Relaxed crystal structures

Y2ZrGeTe6 (P63/mcm), relaxed in r2SCAN+rVV10:
{"group": "P6_3/mcm", "cell": {"a": 7.307, "c": 15.046}, "sites": [["Y", "4d", "1/3", "2/3", 0], ["Zr", "2b", 0, 0, 0], ["Ge", "2a", 0, 0, 0.25], ["Te", "12k", 0.3191, 0, 0.1181]]}

Y2ZrGeTe6 (C2/m), relaxed in r2SCAN+rVV10:
{"group": "C2/m", "cell": {"a": 7.275, "b": 12.746, "c": 7.374, "beta": 108.58}, "sites": [["Ge", "2b", 0, 0.5, 0], ["Zr", "2c", 0, 0, 0.5], ["Y", "4h", 0, 0.6658, 0.5], ["Te", "4i", 0.2408, 0, 0.2455], ["Te", "8j", 0.2598, 0.3413, 0.2461]]}

Y2ZrGeTe6 (C2/m), relaxed in r2SCAN+rVV10:
{"group": "C2/m", "cell": {"a": 7.407, "b": 12.766, "c": 7.198, "beta": 109.5}, "sites": [["Zr", "2b", 0, 0.5, 0], ["Ge", "2c", 0, 0, 0.5], ["Y", "4h", 0, 0.6662, 0.5], ["Te", "4i", 0.2462, 0, 0.2362], ["Te", "8j", 0.2504, 0.3403, 0.2399]]}

Y2ZrGeTe6 (R-3m), relaxed in r2SCAN+rVV10:
{"group": "R-3m", "cell": {"a": 4.221, "c": 62.178}, "sites": [["Ge", "3a", 0, 0, 0], ["Zr", "3b", 0, 0, 0.5], ["Y", "6c", 0, 0, 0.3942], ["Te", "6c", 0, 0, 0.6942], ["Te", "6c", 0, 0, 0.0876], ["Te", "6c", 0, 0, 0.8066]]}

Y2ZrGeTe6 (Pmn21), relaxed in r2SCAN+rVV10:
{"group": "Pmn2_1", "cell": {"a": 4.173, "b": 11.91, "c": 11.452}, "sites": [["Zr", "2a", 0, 0.73, 0.314], ["Ge", "2a", 0, 0.212, 0.1913], ["Y", "2a", 0, 0.0544, 0.487], ["Y", "2a", 0, 0.5437, 1.0033], ["Te", "2a", 0, 0.7845, 0.8709], ["Te", "2a", 0, 0.2881, 0.6263], ["Te", "2a", 0, 0.6408, 0.5539], ["Te", "2a", 0, 0.1377, 0.9345], ["Te", "2a", 0, 0.9696, 0.1882], ["Te", "2a", 0, 0.4898, 0.2942]]}

Y2ZrGeTe6 (Fdd2), relaxed in r2SCAN+rVV10:
{"group": "Fdd2", "cell": {"a": 8.618, "b": 11.987, "c": 25.494}, "sites": [["Zr", "8a", 0, 0, 0.7917], ["Ge", "8a", 0, 0, 0.1164], ["Y", "8a", 0, 0, 0.9578], ["Y", "8a", 0, 0, 0.6295], ["Te", "16b", 0.246, -0.0039, 0.8715], ["Te", "16b", 0.2466, 0.0047, 0.7134], ["Te", "16b", 0.2534, -0.0031, 0.5441]]}

ZrGeTe3 (Fdd2), relaxed in r2SCAN+rVV10:
{"group": "Fdd2", "cell": {"a": 8.42, "b": 11.735, "c": 24.799}, "sites": [["Zr", "8a", 0, 0, 0.7917], ["Ge", "8a", 0, 0, 0.114], ["Ge", "8a", 0, 0, 0.9473], ["Zr", "8a", 0, 0, 0.6295], ["Te", "16b", 0.2504, 0.0003, 0.8734], ["Te", "16b", 0.2437, 0.0003, 0.7086], ["Te", "16b", 0.2457, -0.0009, 0.543]]}

Y2ZrGeTe6 (P2), relaxed in r2SCAN+rVV10:
{"group": "P2", "cell": {"a": 7.379, "b": 50.877, "c": 7.371, "beta": 109.19}, "sites": [["Ge", "1c", 0.5, 0.015, 0], ["Zr", "1d", 0.5, 0.0616, 0.5], ["Ge", "1c", 0.5, 0.0961, 0], ["Zr", "1b", 0, 0.1036, 0.5], ["Ge", "1d", 0.5, 0.1368, 0.5], ["Zr", "1b", 0, 0.1824, 0.5], ["Zr", "1a", 0, 0.2247, 0], ["Ge", "1d", 0.5, 0.2174, 0.5], ["Ge", "1b", 0, 0.2574, 0.5], ["Zr", "1a", 0, 0.3034, 0], ["Zr", "1c", 0.5, 0.3454, 0], ["Ge", "1b", 0, 0.3386, 0.5], ["Ge", "1a", 0, 0.3784, 0], ["Zr", "1c", 0.5, 0.4246, 0], ["Ge", "1a", 0, 0.4595, 0], ["Zr", "1d", 0.5, 0.4658, 0.5], ["Y", "1c", 0.5, 0.5059, 0], ["Y", "1d", 0.5, 0.5479, 0.5], ["Y", "1c", 0.5, 0.5912, 0], ["Y", "1b", 0, 0.5913, 0.5], ["Y", "1d", 0.5, 0.634, 0.5], ["Y", "1b", 0, 0.6772, 0.5], ["Y", "1a", 0, 0.7202, 0], ["Y", "1d", 0.5, 0.7202, 0.5], ["Y", "1b", 0, 0.7631, 0.5], ["Y", "1a", 0, 0.8063, 0], ["Y", "1c", 0.5, 0.8493, 0], ["Y", "1b", 0, 0.8492, 0.5], ["Y", "1a", 0, 0.8923, 0], ["Y", "1c", 0.5, 0.9352, 0], ["Y", "1a", 0, 0.9789, 0], ["Y", "1d", 0.5, 0.9785, 0.5], ["Te", "2e", 0.2571, 0.0216, 0.2499], ["Te", "2e", 0.2521, 0.0618, 0.7401], ["Te", "2e", 0.251, 0.1009, 0.254], ["Te", "2e", 0.2451, 0.1418, 0.7376], ["Te", "2e", 0.241, 0.183, 0.2517], ["Te", "2e", 0.2471, 0.2217, 0.7506], ["Te", "2e", 0.2373, 0.2628, 0.2455], ["Te", "2e", 0.2478, 0.304, 0.7584], ["Te", "2e", 0.2504, 0.3427, 0.2472], ["Te", "2e", 0.255, 0.3838, 0.7641], ["Te", "2e", 0.2616, 0.4246, 0.2491], ["Te", "2e", 0.2478, 0.4631, 0.7436], ["Te", "2e", 0.2495, 0.5043, 0.2587], ["Te", "2e", 0.2432, 0.5483, 0.7538], ["Te", "2e", 0.2464, 0.5911, 0.2464], ["Te", "2e", 0.2472, 0.6343, 0.7549], ["Te", "2e", 0.2533, 0.6773, 0.2453], ["Te", "2e", 0.2537, 0.7203, 0.7537], ["Te", "2e", 0.2546, 0.7633, 0.2468], ["Te", "2e", 0.2548, 0.8063, 0.7468], ["Te", "2e", 0.2535, 0.8494, 0.2536], ["Te", "2e", 0.253, 0.8923, 0.745], ["Te", "2e", 0.2448, 0.9357, 0.2543], ["Te", "2e", 0.2506, 0.9788, 0.7509]]}

Y2ZrGeTe6 (C2/m), relaxed in r2SCAN+rVV10:
{"group": "C2/m", "cell": {"a": 7.311, "b": 12.62, "c": 14.991, "beta": 109.22}, "sites": [["Y", "2a", 0, 0, 0], ["Y", "4g", 0, 0.3348, 0], ["Ge", "4i", 0.4848, 0, 0.2315], ["Y", "2c", 0, 0, 0.5], ["Zr", "4h", 0, 0.3324, 0.5], ["Te", "4i", 0.7551, 0, 0.1313], ["Te", "8j", 0.7554, 0.3331, 0.1312], ["Te", "4i", 0.2682, 0, 0.3786], ["Te", "8j", 0.2417, 0.3264, 0.3786]]}

Y2ZrGeTe6 (C2), relaxed in r2SCAN+rVV10:
{"group": "C2", "cell": {"a": 8.546, "b": 25.535, "c": 7.328, "beta": 124.56}, "sites": [["Zr", "2a", 0, 0.7917, 0], ["Zr", "2a", 0, 0.6314, 0], ["Ge", "2a", 0, 0.1174, 0], ["Ge", "2a", 0, 0.952, 0], ["Y", "2b", 0, 0.382, 0.5], ["Y", "2b", 0, 0.5493, 0.5], ["Y", "2b", 0, 0.711, 0.5], ["Y", "2b", 0, 0.8809, 0.5], ["Te", "4c", 0.2412, 0.8758, -0.0003], ["Te", "4c", 0.2444, 0.713, 0.0063], ["Te", "4c", 0.2506, 0.5507, 0.0085], ["Te", "4c", 0.2448, 0.1308, 0.511], ["Te", "4c", 0.2521, 0.2951, 0.5115], ["Te", "4c", 0.2534, 0.4642, 0.5022]]}

Y2ZrGeTe6 (Fdd2), relaxed in r2SCAN+rVV10:
{"group": "Fdd2", "cell": {"a": 8.505, "b": 12.203, "c": 25.323}, "sites": [["Zr", "8a", 0, 0, 0.7917], ["Ge", "8a", 0, 0, 0.9504], ["Y", "8a", 0, 0, 0.1254], ["Y", "8a", 0, 0, 0.6248], ["Te", "16b", 0.2454, -0.0001, 0.8734], ["Te", "16b", 0.2478, -0.0057, 0.7118], ["Te", "16b", 0.2507, -0.011, 0.5397]]}

Y2ZrGeTe6 (C2), relaxed in r2SCAN+rVV10:
{"group": "C2", "cell": {"a": 7.445, "b": 12.658, "c": 7.438, "beta": 110.33}, "sites": [["Y", "2a", 0, 0.5017, 0], ["Y", "2b", 0, 0, 0.5], ["Zr", "2b", 0, 0.3341, 0.5], ["Ge", "2b", 0, 0.6512, 0.5], ["Te", "4c", 0.2554, -0.0021, 0.2538], ["Te", "4c", 0.2355, 0.33, 0.2584], ["Te", "4c", 0.2455, 0.6745, 0.2583]]}

Y2ZrGeTe6 (Cm), relaxed in r2SCAN+rVV10:
{"group": "Cm", "cell": {"a": 7.351, "b": 12.687, "c": 56.167, "beta": 95.82}, "sites": [["Y", "2a", 0.688, 0, 0.0322], ["Y", "4b", 0.688, 0.3339, 0.0319], ["Y", "2a", 0.0706, 0, 0.096], ["Y", "2a", 0.4545, 0, 0.1607], ["Y", "4b", 0.4539, 0.3346, 0.1607], ["Y", "2a", 0.8368, 0, 0.2246], ["Y", "2a", 0.2203, 0, 0.2894], ["Y", "4b", 0.2196, 0.3347, 0.2894], ["Y", "2a", 0.6026, 0, 0.3533], ["Y", "2a", 0.9858, 0, 0.4181], ["Y", "4b", 0.9853, 0.3348, 0.4181], ["Y", "2a", 0.3673, 0, 0.4819], ["Ge", "2a", 0.7273, 0, 0.5458], ["Zr", "4b", 0.7488, 0.3367, 0.5443], ["Ge", "2a", 0.089, 0, 0.6084], ["Ge", "2a", 0.4479, 0, 0.6672], ["Zr", "4b", 0.4859, 0.3343, 0.6656], ["Ge", "2a", 0.8148, 0, 0.7297], ["Ge", "2a", 0.1759, 0, 0.7885], ["Zr", "4b", 0.2159, 0.3337, 0.7869], ["Ge", "2a", 0.5448, 0, 0.851], ["Ge", "2a", 0.9128, 0, 0.9101], ["Zr", "4b", 0.9447, 0.3323, 0.908], ["Ge", "2a", 0.302, 0, 0.973], ["Te", "2a", -0.0036, 0, -0.0012], ["Te", "4b", -0.004, 0.3341, -0.0005], ["Te", "2a", 0.3831, 0, 0.065], ["Te", "4b", 0.3796, 0.3316, 0.0649], ["Te", "2a", 0.7589, 0, 0.128], ["Te", "4b", 0.7635, 0.332, 0.1284], ["Te", "2a", 0.15, 0, 0.1939], ["Te", "4b", 0.145, 0.3316, 0.1936], ["Te", "2a", 0.5248, 0, 0.2566], ["Te", "4b", 0.5292, 0.3319, 0.2571], ["Te", "2a", 0.9158, 0, 0.3226], ["Te", "4b", 0.9107, 0.3316, 0.3223], ["Te", "2a", 0.2904, 0, 0.3853], ["Te", "4b", 0.2948, 0.3319, 0.3858], ["Te", "2a", 0.6821, 0, 0.4513], ["Te", "4b", 0.676, 0.3314, 0.4509], ["Te", "2a", 0.0596, 0, 0.5144], ["Te", "4b", 0.0542, 0.3296, 0.5146], ["Te", "2a", 0.4293, 0, 0.5743], ["Te", "4b", 0.4384, 0.3315, 0.5728], ["Te", "2a", 0.799, 0, 0.6353], ["Te", "4b", 0.7841, 0.3316, 0.6356], ["Te", "2a", 0.1606, 0, 0.6958], ["Te", "4b", 0.1701, 0.3324, 0.694], ["Te", "2a", 0.528, 0, 0.7566], ["Te", "4b", 0.5135, 0.3314, 0.7569], ["Te", "2a", 0.8895, 0, 0.8171], ["Te", "4b", 0.8997, 0.3326, 0.8152], ["Te", "2a", 0.2574, 0, 0.8778], ["Te", "4b", 0.2439, 0.3318, 0.8781], ["Te", "2a", 0.6191, 0, 0.938], ["Te", "4b", 0.6304, 0.3324, 0.9366]]}

Y2MgZrTe6 (Fdd2), no spin, relaxed in r2SCAN+rVV10:
{"group": "Fdd2", "cell": {"a": 8.525, "b": 12.131, "c": 25.188}, "sites": [["Zr", "8a", 0, 0, 0.7917], ["Mg", "8a", 0, 0, 0.9527], ["Y", "8a", 0, 0, 0.1252], ["Y", "8a", 0, 0, 0.6238], ["Te", "16b", 0.2485, -0.0001, 0.8716], ["Te", "16b", 0.248, -0.005, 0.7111], ["Te", "16b", 0.2508, -0.009, 0.5382]]}

Y2MgZrTe6 (P2), no spin, relaxed in r2SCAN+rVV10:
{"group": "P2", "cell": {"a": 7.36, "b": 50.829, "c": 7.359, "beta": 109.74}, "sites": [["Mg", "1c", 0.5, 0.015, 0], ["Zr", "1d", 0.5, 0.0617, 0.5], ["Mg", "1c", 0.5, 0.1008, 0], ["Zr", "1b", 0, 0.0999, 0.5], ["Mg", "1d", 0.5, 0.1384, 0.5], ["Zr", "1b", 0, 0.181, 0.5], ["Zr", "1a", 0, 0.2205, 0], ["Mg", "1d", 0.5, 0.2214, 0.5], ["Mg", "1b", 0, 0.2584, 0.5], ["Zr", "1a", 0, 0.3016, 0], ["Zr", "1c", 0.5, 0.3406, 0], ["Mg", "1b", 0, 0.3417, 0.5], ["Mg", "1a", 0, 0.3793, 0], ["Zr", "1c", 0.5, 0.4211, 0], ["Mg", "1a", 0, 0.4625, 0], ["Zr", "1d", 0.5, 0.4618, 0.5], ["Y", "1c", 0.5, 0.5038, 0], ["Y", "1d", 0.5, 0.5467, 0.5], ["Y", "1c", 0.5, 0.5897, 0], ["Y", "1b", 0, 0.5901, 0.5], ["Y", "1d", 0.5, 0.633, 0.5], ["Y", "1b", 0, 0.6766, 0.5], ["Y", "1a", 0, 0.7196, 0], ["Y", "1d", 0.5, 0.7193, 0.5], ["Y", "1b", 0, 0.7626, 0.5], ["Y", "1a", 0, 0.8061, 0], ["Y", "1c", 0.5, 0.8492, 0], ["Y", "1b", 0, 0.8488, 0.5], ["Y", "1a", 0, 0.8921, 0], ["Y", "1c", 0.5, 0.9359, 0], ["Y", "1a", 0, 0.9785, 0], ["Y", "1d", 0.5, 0.9786, 0.5], ["Te", "2e", 0.2593, 0.0221, 0.2436], ["Te", "2e", 0.2573, 0.0619, 0.7451], ["Te", "2e", 0.2405, 0.1005, 0.2512], ["Te", "2e", 0.2492, 0.1415, 0.7402], ["Te", "2e", 0.2468, 0.1823, 0.2572], ["Te", "2e", 0.2476, 0.2206, 0.7589], ["Te", "2e", 0.2399, 0.2619, 0.2488], ["Te", "2e", 0.2428, 0.3026, 0.7531], ["Te", "2e", 0.2586, 0.341, 0.2469], ["Te", "2e", 0.2512, 0.3821, 0.7583], ["Te", "2e", 0.2536, 0.4229, 0.242], ["Te", "2e", 0.2523, 0.4609, 0.7397], ["Te", "2e", 0.2483, 0.5023, 0.2577], ["Te", "2e", 0.2434, 0.5464, 0.7519], ["Te", "2e", 0.2451, 0.5896, 0.2452], ["Te", "2e", 0.2482, 0.6329, 0.7556], ["Te", "2e", 0.2515, 0.676, 0.2448], ["Te", "2e", 0.2552, 0.7192, 0.7553], ["Te", "2e", 0.2554, 0.7624, 0.2481], ["Te", "2e", 0.2552, 0.8055, 0.7486], ["Te", "2e", 0.2553, 0.8488, 0.2553], ["Te", "2e", 0.252, 0.892, 0.7448], ["Te", "2e", 0.2475, 0.9353, 0.2545], ["Te", "2e", 0.2421, 0.978, 0.7425]]}

Y2ZrGeTe6 (P-1), relaxed in r2SCAN+rVV10:
{"group": "P-1", "cell": {"a": 7.349, "b": 7.424, "c": 25.513, "alpha": 89.89, "beta": 89.9, "gamma": 71.4}, "sites": [["Y", "2i", 0.0002, 0.2502, 0.4563], ["Y", "2i", 0.0006, 0.7507, 0.373], ["Y", "2i", 0.4979, 0.7489, 0.797], ["Y", "2i", 0.4995, 0.7493, 0.6273], ["Zr", "2i", 0.0008, 0.2518, 0.2819], ["Zr", "2i", 0.0043, 0.254, 0.1253], ["Ge", "2i", 0.0065, 0.2561, 0.9748], ["Ge", "2i", 0.492, 0.2465, 0.0548], ["Te", "2i", 0.2423, 0.9925, 0.8782], ["Te", "2i", 0.2368, 0.5004, 0.7922], ["Te", "2i", 0.2431, 0.9972, 0.7116], ["Te", "2i", 0.237, 0.5025, 0.9533], ["Te", "2i", 0.2386, 0.004, 0.2076], ["Te", "2i", 0.2449, 0.5009, 0.1224], ["Te", "2i", 0.2452, 0.4995, 0.2883], ["Te", "2i", 0.2448, 0.5045, 0.6312], ["Te", "2i", 0.2427, 0.0089, 0.047], ["Te", "2i", 0.2457, 0.0061, 0.3687], ["Te", "2i", 0.2554, 0.004, 0.5421], ["Te", "2i", 0.2558, 0.5044, 0.458]]}
